Relaxed structures: I-42m Ag2BaGeS4(100) on I4/mmm BaO2(110)

2 cells of Ag2BaGeS4(100) on 6 of BaO2(110), with [010] along [001]; the film is strained by +0.5% and +0.0% in the plane and −0.1% along its normal. The learned potential PET-MAD placed the film on the substrate, for up to three pairs of terminations. DFT then relaxed up to 6 Å on each side of the interface, with the rest of the substrate held and the rest of the film rigid, and the same atoms of each slab alone.

The interface (28 Ag, 56 Ba, 14 Ge, 84 O and 56 S atoms), relaxed in r2SCAN+rVV10:
238
Lattice="-5.3543 4.2127 0 -9.9437 -12.6382 0 0 0 56" pbc="T T F"
O -12.035 -10.99 6.967
O -8.866 -10.077 6.97
Ba -10.963 -8.429 6.96
O -13.055 -6.778 6.967
O -8.721 -6.778 6.967
O -9.886 -5.864 6.97
O -5.551 -5.864 6.97
Ba -11.983 -4.216 6.96
Ba -7.648 -4.216 6.96
O -9.741 -2.565 6.967
O -5.406 -2.565 6.967
O -6.571 -1.651 6.97
O -2.237 -1.651 6.97
Ba -8.668 -0.003 6.96
Ba -4.334 -0.004 6.96
O -6.426 1.648 6.967
O -3.257 2.562 6.97
Ba -5.354 4.209 6.96
O -10.38 -8.884 9.571
O -11.547 -7.967 9.577
O -7.212 -7.967 9.577
Ba -13.641 -6.323 9.604
Ba -9.307 -6.323 9.604
O -11.399 -4.671 9.571
O -7.065 -4.671 9.571
O -8.232 -3.755 9.577
O -3.898 -3.755 9.577
Ba -10.327 -2.11 9.604
Ba -5.992 -2.11 9.604
O -8.085 -0.458 9.571
O -3.75 -0.458 9.571
O -4.918 0.458 9.577
O -0.583 0.458 9.577
Ba -7.012 2.102 9.604
Ba -2.678 2.102 9.604
O -4.77 3.755 9.571
O -8.872 -10.071 12.288
Ba -10.964 -8.425 12.288
Ba -6.629 -8.425 12.288
O -13.055 -6.78 12.288
O -8.721 -6.78 12.288
O -9.892 -5.859 12.288
O -5.557 -5.859 12.288
Ba -7.649 -4.213 12.288
Ba -3.315 -4.213 12.288
O -9.741 -2.567 12.288
O -5.406 -2.567 12.288
O -6.577 -1.646 12.288
O -2.243 -1.646 12.288
Ba -4.334 0 12.288
Ba 0 0 12.288
O -6.426 1.646 12.288
O -2.092 1.646 12.288
O -3.263 2.567 12.288
Ba -8.286 -10.532 14.968
O -10.378 -8.886 14.968
O -11.549 -7.965 14.968
O -7.215 -7.965 14.968
Ba -9.306 -6.319 14.968
Ba -4.972 -6.319 14.968
O -11.398 -4.673 14.968
O -7.064 -4.673 14.968
O -8.235 -3.752 14.968
O -3.9 -3.752 14.968
Ba -5.992 -2.106 14.968
Ba -1.657 -2.106 14.968
O -8.083 -0.461 14.968
O -3.749 -0.461 14.968
O -4.92 0.461 14.968
O -0.586 0.461 14.968
Ba -2.677 2.106 14.968
O -4.769 3.752 14.968
O -8.872 -10.071 17.648
Ba -10.964 -8.425 17.648
Ba -6.629 -8.425 17.648
O -13.055 -6.78 17.648
O -8.721 -6.78 17.648
O -9.892 -5.859 17.648
O -5.557 -5.859 17.648
Ba -7.649 -4.213 17.648
Ba -3.315 -4.213 17.648
O -9.741 -2.567 17.648
O -5.406 -2.567 17.648
O -6.577 -1.646 17.648
O -2.243 -1.646 17.648
Ba -4.334 0 17.648
Ba 0 0 17.648
O -6.426 1.646 17.648
O -2.092 1.646 17.648
O -3.263 2.567 17.648
Ba -8.287 -10.531 20.294
O -7.21 -7.948 20.329
O -11.399 -4.646 20.32
O -3.895 -3.753 20.344
Ba -5.993 -2.105 20.332
O -8.089 -0.455 20.346
O -0.586 0.435 20.316
O -4.776 3.736 20.328
Ba -12.598 -10.533 20.365
O -10.379 -8.877 20.359
O -11.549 -7.972 20.358
Ba -9.331 -6.315 20.366
Ba -4.977 -6.298 20.356
O -7.082 -4.674 20.389
O -8.241 -3.754 20.372
O -3.745 -0.455 20.374
O -4.904 0.464 20.393
Ba -7.01 2.088 20.357
O -8.898 -10.114 22.842
O -13.031 -6.734 22.847
Ba -15.252 -8.399 22.93
Ba -6.679 -8.449 22.932
O -9.805 -2.586 22.944
O -5.428 -2.583 22.901
O -6.558 -1.627 22.909
O -8.734 -6.746 22.975
Ba -7.643 -4.185 23.012
Ba -3.316 -4.212 23.035
O -2.18 -1.625 22.951
Ba -4.344 -0.023 23.015
O -3.253 2.537 22.97
Ba -10.966 -8.424 23.063
O -9.899 -5.844 23.094
O -2.088 1.635 23.09
O -5.581 -5.89 23.218
O -6.407 1.68 23.239
S -8.468 -8.667 25.843
S -13.529 -8.185 25.846
S -3.487 -2.388 25.91
S -8.579 -1.832 25.909
Ge -8.325 -10.533 27.04
Ag -11.974 -9.494 27.196
Ag -10.026 -7.362 27.198
Ba -5.85 -7.322 27.191
Ge -3.355 -4.216 27.151
Ag -7.005 -3.144 27.244
Ag -5.062 -1.072 27.238
Ba -6.212 3.103 27.178
S -10.178 -10.714 28.338
S -11.828 -6.143 28.34
S -5.221 -4.373 28.424
S -6.843 0.157 28.423
S -8.265 -7.065 29.335
S -8.781 -3.482 29.335
S -3.283 -0.739 29.333
S -3.801 2.844 29.333
Ag -9.784 -12.371 30.608
Ag -6.874 -8.714 30.605
Ba -11.006 -8.429 30.64
Ag -4.798 -6.053 30.627
Ge -8.518 -5.273 30.614
Ag -1.905 -2.376 30.623
Ge -3.546 1.051 30.613
Ba -6.033 -2.108 30.679
S -10.307 -5.461 31.917
S -6.726 -5.079 31.913
S -5.335 0.858 31.917
S -1.755 1.24 31.913
S -8.58 -8.753 32.73
S -13.428 -8.11 32.737
S -3.608 -2.434 32.73
S -8.456 -1.791 32.737
Ge -8.327 -10.536 34.025
Ag -12.248 -10.013 34.032
Ba -5.842 -7.377 34.022
Ag -9.756 -6.849 34.033
Ge -3.355 -4.217 34.025
Ag -7.276 -3.694 34.032
Ba -0.871 -1.058 34.022
Ag -4.784 -0.53 34.033
S -10.115 -10.727 35.321
S -11.89 -6.132 35.317
S -5.144 -4.408 35.321
S -6.918 0.187 35.317
S -8.265 -7.057 36.141
S -8.771 -3.487 36.134
S -3.293 -0.738 36.141
S -3.799 2.832 36.134
Ag -9.565 -12.115 37.437
Ag -7.085 -8.96 37.435
Ba -11.005 -8.43 37.426
Ag -4.593 -5.796 37.437
Ge -8.518 -5.27 37.429
Ag -2.113 -2.641 37.435
Ba -6.034 -2.111 37.426
Ge -3.546 1.049 37.429
S -10.307 -5.461 38.725
S -6.726 -5.079 38.721
S -5.335 0.858 38.725
S -1.755 1.24 38.721
S -8.58 -8.753 39.538
S -13.428 -8.11 39.545
S -3.608 -2.434 39.538
S -8.456 -1.791 39.545
Ge -8.327 -10.536 40.833
Ag -12.248 -10.013 40.84
Ba -5.842 -7.377 40.83
Ag -9.756 -6.849 40.841
Ge -3.355 -4.217 40.833
Ag -7.276 -3.694 40.84
Ba -0.871 -1.058 40.83
Ag -4.784 -0.53 40.841
S -10.115 -10.727 42.129
S -11.89 -6.132 42.125
S -5.144 -4.408 42.129
S -6.918 0.187 42.125
S -8.265 -7.057 42.949
S -8.771 -3.487 42.942
S -3.293 -0.738 42.949
S -3.799 2.832 42.942
Ba -11.003 -8.429 44.196
Ge -8.518 -5.27 44.241
Ba -6.031 -2.11 44.196
Ge -3.546 1.05 44.241
Ag -7.002 -8.807 44.284
Ag -15.007 -8.062 44.285
Ag -2.03 -2.488 44.284
Ag -10.035 -1.743 44.285
S -10.321 -5.45 45.515
S -6.713 -5.091 45.513
S -5.349 0.869 45.515
S -1.742 1.228 45.513
S -8.632 -8.722 46.483
S -13.377 -8.142 46.484
S -3.66 -2.403 46.483
S -8.405 -1.823 46.484
Ag -11.762 -9.641 47.616
Ba -5.841 -7.383 47.577
Ag -10.24 -7.223 47.622
Ag -6.79 -3.322 47.616
Ba -0.869 -1.064 47.577
Ag -5.268 -0.904 47.622
Ge -8.328 -10.539 47.811
Ge -3.356 -4.22 47.811
S -10.156 -10.874 49.004
S -11.85 -5.994 49.001
S -5.184 -4.555 49.004
S -6.878 0.325 49.001

The strained slab of I-42m Ag2BaGeS4(100) alone (28 Ag, 14 Ba, 14 Ge and 56 S atoms), relaxed in r2SCAN+rVV10:
112
Lattice="-5.3543 4.2127 0 -9.9437 -12.6382 0 0 0 38.4" pbc="T T F"
S -8.441 -8.677 7.626
S -13.581 -8.182 7.626
S -3.467 -2.361 7.626
S -8.607 -1.864 7.626
Ge -8.335 -10.537 8.816
Ge -3.363 -4.219 8.816
Ag -12.01 -9.455 9.014
Ag -10.012 -7.404 9.008
Ba -5.844 -7.387 9.05
Ag -7.038 -3.138 9.013
Ag -5.042 -1.085 9.006
Ba -0.871 -1.068 9.049
S -10.169 -10.672 10.145
S -11.85 -6.194 10.144
S -5.196 -4.352 10.146
S -6.878 0.125 10.143
S -8.26 -7.068 11.117
S -8.774 -3.477 11.115
S -3.288 -0.75 11.116
S -3.802 2.842 11.116
Ag -9.702 -12.236 12.357
Ba -11.003 -8.432 12.425
Ag -4.729 -5.919 12.359
Ge -8.517 -5.273 12.386
Ag -12.301 -4.625 12.36
Ba -6.032 -2.114 12.424
Ge -3.545 1.046 12.386
Ag -7.326 1.701 12.361
S -10.305 -5.463 13.687
S -6.725 -5.081 13.683
S -5.333 0.856 13.687
S -1.753 1.238 13.683
S -8.578 -8.755 14.5
S -13.426 -8.113 14.508
S -3.607 -2.436 14.5
S -8.454 -1.794 14.508
Ge -8.326 -10.539 15.795
Ag -12.246 -10.016 15.802
Ba -5.841 -7.38 15.793
Ag -9.754 -6.851 15.804
Ge -3.354 -4.22 15.795
Ag -7.274 -3.697 15.802
Ba -0.869 -1.06 15.793
Ag -4.782 -0.532 15.804
S -10.114 -10.729 17.091
S -11.888 -6.134 17.087
S -5.142 -4.41 17.091
S -6.916 0.185 17.087
S -8.263 -7.06 17.912
S -8.77 -3.489 17.904
S -3.291 -0.741 17.912
S -3.798 2.83 17.904
Ag -9.563 -12.117 19.208
Ag -7.083 -8.963 19.206
Ba -11.004 -8.433 19.197
Ag -4.591 -5.798 19.208
Ge -8.517 -5.273 19.199
Ag -2.111 -2.643 19.206
Ba -6.032 -2.114 19.197
Ge -3.545 1.046 19.199
S -10.305 -5.463 20.495
S -6.725 -5.081 20.491
S -5.333 0.856 20.495
S -1.753 1.238 20.491
S -8.578 -8.755 21.308
S -13.426 -8.113 21.315
S -3.607 -2.436 21.308
S -8.454 -1.794 21.315
Ge -8.326 -10.539 22.603
Ag -12.246 -10.016 22.61
Ba -5.841 -7.38 22.601
Ag -9.754 -6.851 22.612
Ge -3.354 -4.22 22.603
Ag -7.274 -3.697 22.61
Ba -0.869 -1.06 22.601
Ag -4.782 -0.532 22.612
S -10.114 -10.729 23.899
S -11.888 -6.134 23.895
S -5.142 -4.41 23.899
S -6.916 0.185 23.895
S -8.263 -7.06 24.719
S -8.77 -3.489 24.712
S -3.291 -0.741 24.719
S -3.798 2.83 24.712
Ba -11.002 -8.431 25.967
Ge -8.516 -5.272 26.012
Ba -6.03 -2.112 25.967
Ge -3.544 1.047 26.012
Ag -7.001 -8.809 26.055
Ag -15.006 -8.064 26.056
Ag -2.029 -2.49 26.055
Ag -10.034 -1.745 26.056
S -10.319 -5.452 27.285
S -6.712 -5.093 27.284
S -5.347 0.867 27.285
S -1.74 1.226 27.284
S -8.63 -8.724 28.254
S -13.375 -8.145 28.255
S -3.658 -2.405 28.254
S -8.403 -1.825 28.255
Ba -5.84 -7.385 29.348
Ba -0.868 -1.066 29.348
Ag -11.76 -9.644 29.387
Ag -10.238 -7.226 29.393
Ag -6.789 -3.325 29.387
Ag -5.266 -0.907 29.393
Ge -8.326 -10.541 29.581
Ge -3.354 -4.222 29.581
S -10.155 -10.877 30.774
S -11.849 -5.997 30.772
S -5.183 -4.558 30.774
S -6.877 0.322 30.772
